Relaxed structures: Fm-3m Ag(111) on P-3m1 AgScSe2(10-12)

10 cells of Ag(111) on 2 of AgScSe2(10-12), with [2-31] along [1-210]; the film is strained by +3.9% and −2.4% in the plane and −0.4% along its normal. The learned potential PET-MAD placed the film on the substrate, for up to three pairs of terminations. DFT then relaxed up to 6 Å on each side of the interface, with the rest of the substrate held and the rest of the film rigid, and the same atoms of each slab alone.

The interface (Ag70Sc20Se40), relaxed in r2SCAN+rVV10:
130
Lattice="-7.7702 0 0 -3.8851 -9.4193 0 0 0 48" pbc="T T F"
Se -9.713 -5.637 7.328
Se -5.828 -5.637 7.328
Se -9.712 -9.313 7.684
Se -5.827 -9.313 7.684
Sc -7.772 -7.427 7.789
Sc -3.887 -7.427 7.789
Ag -5.833 -2.475 8.015
Ag -1.948 -2.475 8.015
Se -7.772 -3.257 9.709
Se -3.887 -3.257 9.709
Ag -7.776 -0.4 9.827
Ag -3.891 -0.4 9.827
Sc -9.714 -5.127 9.943
Sc -5.829 -5.127 9.943
Se -7.769 -6.997 10.352
Se -3.884 -6.997 10.352
Se -5.828 -0.819 12.031
Se -1.942 -0.819 12.031
Ag -9.713 -7.406 12.345
Ag -5.828 -7.406 12.345
Sc -7.77 -2.697 12.345
Sc -3.885 -2.697 12.345
Se -5.828 -4.574 12.659
Se -1.943 -4.574 12.659
Se -7.77 -7.835 14.385
Se -3.885 -7.835 14.385
Ag -7.77 -5.003 14.699
Ag -3.885 -5.003 14.699
Sc -5.828 -0.293 14.699
Sc -1.942 -0.293 14.699
Se -7.77 -2.17 15.013
Se -3.885 -2.17 15.013
Se -9.713 -5.431 16.74
Se -5.828 -5.431 16.74
Sc -7.77 -7.309 17.053
Sc -3.885 -7.309 17.053
Ag -5.828 -2.599 17.053
Ag -1.943 -2.599 17.053
Se -9.713 -9.186 17.367
Se -5.828 -9.186 17.367
Se -7.77 -3.028 19.094
Se -3.885 -3.028 19.094
Sc -9.713 -4.905 19.408
Sc -5.828 -4.905 19.408
Ag -7.77 -0.195 19.408
Ag -3.885 -0.195 19.408
Se -7.77 -6.782 19.722
Se -3.885 -6.782 19.722
Se -5.828 -0.624 21.448
Se -1.942 -0.624 21.448
Ag -9.713 -7.211 21.762
Ag -5.828 -7.211 21.762
Sc -7.77 -2.501 21.762
Sc -3.885 -2.501 21.762
Se -5.828 -4.378 22.076
Se -1.943 -4.378 22.076
Se -7.77 -7.64 23.803
Se -3.885 -7.64 23.803
Ag -7.77 -4.807 24.116
Ag -3.885 -4.807 24.116
Sc -5.828 -0.098 24.116
Sc -1.942 -0.098 24.116
Se -7.767 -1.968 24.441
Se -3.881 -1.964 24.433
Se -9.692 -5.217 26.077
Se -5.838 -5.225 26.077
Sc -7.784 -7.138 26.444
Sc -3.853 -7.118 26.417
Ag -1.875 -2.358 26.518
Ag -5.867 -2.316 26.557
Se -9.722 -8.969 26.826
Se -5.807 -8.959 26.814
Se -3.88 -2.805 28.47
Sc -5.812 -4.668 28.633
Sc -1.93 -4.644 28.641
Se -7.755 -2.786 28.724
Se -3.865 -6.458 29.027
Ag -4.149 -9.404 29.071
Se -7.764 -6.522 29.066
Ag -3.4 -0.159 29.069
Ag -4.158 -1.99 31.209
Ag -1.452 -2.949 31.303
Ag -8.481 -8.615 31.382
Ag -3.421 -7.73 31.377
Ag -6.135 -6.692 31.386
Ag -3.804 -4.8 31.355
Ag -6.496 -3.859 31.426
Ag -6.858 -1.071 31.354
Ag -1.851 -0.125 31.4
Ag -8.897 -5.756 31.453
Ag -3.069 -3.282 33.639
Ag -10.082 -8.934 33.692
Ag -5.044 -8 33.7
Ag -7.751 -7.073 33.703
Ag -2.718 -6.14 33.697
Ag -5.421 -5.183 33.683
Ag -8.14 -4.216 33.701
Ag -5.766 -2.33 33.675
Ag -0.736 -1.426 33.68
Ag -3.476 -0.495 33.67
Ag -3.933 -9.31 36.012
Ag -6.652 -8.368 36.012
Ag -9.372 -7.426 36.012
Ag -4.321 -6.484 36.012
Ag -7.041 -5.542 36.012
Ag -1.99 -4.6 36.012
Ag -4.71 -3.658 36.012
Ag -7.429 -2.716 36.012
Ag -2.379 -1.774 36.012
Ag -5.098 -0.832 36.012
Ag -8.275 -8.738 38.335
Ag -3.224 -7.796 38.335
Ag -5.944 -6.854 38.335
Ag -8.663 -5.912 38.335
Ag -3.613 -4.97 38.335
Ag -6.332 -4.028 38.335
Ag -1.282 -3.086 38.335
Ag -4.001 -2.144 38.335
Ag -6.721 -1.202 38.335
Ag -1.67 -0.26 38.335
Ag -9.906 -9.099 40.677
Ag -4.855 -8.157 40.677
Ag -7.575 -7.215 40.677
Ag -10.294 -6.274 40.677
Ag -5.244 -5.332 40.677
Ag -7.963 -4.39 40.677
Ag -2.913 -3.448 40.677
Ag -5.632 -2.506 40.677
Ag -8.352 -1.564 40.677
Ag -3.301 -0.622 40.677

The strained slab of Fm-3m Ag(111) alone (Ag50), relaxed in r2SCAN+rVV10:
50
Lattice="-7.7702 0 0 -3.8851 -9.4193 0 0 0 22.4" pbc="T T F"
Ag -8.44 -8.606 6.563
Ag -3.389 -7.664 6.563
Ag -6.109 -6.722 6.563
Ag -8.828 -5.78 6.563
Ag -3.778 -4.838 6.563
Ag -6.497 -3.896 6.562
Ag -1.445 -2.954 6.563
Ag -4.165 -2.013 6.563
Ag -6.885 -1.071 6.563
Ag -1.834 -0.129 6.563
Ag -10.068 -8.965 8.882
Ag -5.018 -8.023 8.882
Ag -7.737 -7.081 8.882
Ag -2.686 -6.14 8.882
Ag -5.406 -5.197 8.882
Ag -8.125 -4.256 8.882
Ag -3.074 -3.314 8.882
Ag -5.793 -2.372 8.882
Ag -0.743 -1.43 8.882
Ag -3.463 -0.488 8.882
Ag -3.924 -9.334 11.204
Ag -6.643 -8.392 11.204
Ag -9.363 -7.45 11.204
Ag -4.312 -6.508 11.204
Ag -7.032 -5.567 11.204
Ag -1.981 -4.625 11.204
Ag -4.701 -3.683 11.204
Ag -7.42 -2.741 11.204
Ag -2.369 -1.799 11.204
Ag -5.089 -0.857 11.204
Ag -8.266 -8.762 13.527
Ag -10.985 -7.821 13.527
Ag -5.935 -6.878 13.527
Ag -8.654 -5.937 13.527
Ag -3.604 -4.995 13.527
Ag -6.323 -4.053 13.527
Ag -9.043 -3.111 13.527
Ag -3.992 -2.169 13.527
Ag -6.712 -1.227 13.527
Ag -1.661 -0.285 13.527
Ag -9.897 -9.124 15.868
Ag -4.846 -8.182 15.868
Ag -7.566 -7.24 15.868
Ag -10.285 -6.298 15.868
Ag -5.235 -5.356 15.868
Ag -7.954 -4.414 15.868
Ag -2.904 -3.472 15.868
Ag -5.623 -2.53 15.868
Ag -8.343 -1.589 15.868
Ag -3.292 -0.647 15.868
